Relaxed point defects in BaAl2 (Imma)

Each is one defect in a periodic cell, named by the atoms that it adds and removes. Nearby atoms may have rearranged, and its site needn't be the most stable one. Unless it was free, the lattice is the bulk crystal's, which may come from another functional.

One interstitial H atom (Al8Ba4H), relaxed in r2SCAN with the lattice free:
13
Lattice="4.4318 -0.0006 -0.0018 4.4358 0.3493 9.8109 4.4305 -8.045 -0.3716" pbc="T T T"
Ba 2.253 -1.891 0.545
Al 4.469 -4.534 1.08
Al 8.9 -7.144 1.788
Al 6.685 -5.013 2.426
Al 6.685 -7.549 3.226
Ba 4.47 -2.143 4.158
Ba 8.902 -5.619 5.216
H 6.686 -3.539 5.412
Al 6.687 -0.163 6.211
Al 6.687 -2.764 6.966
Al 4.472 -0.84 7.525
Al 8.904 -3.436 8.291
Ba 11.119 -6.069 8.864
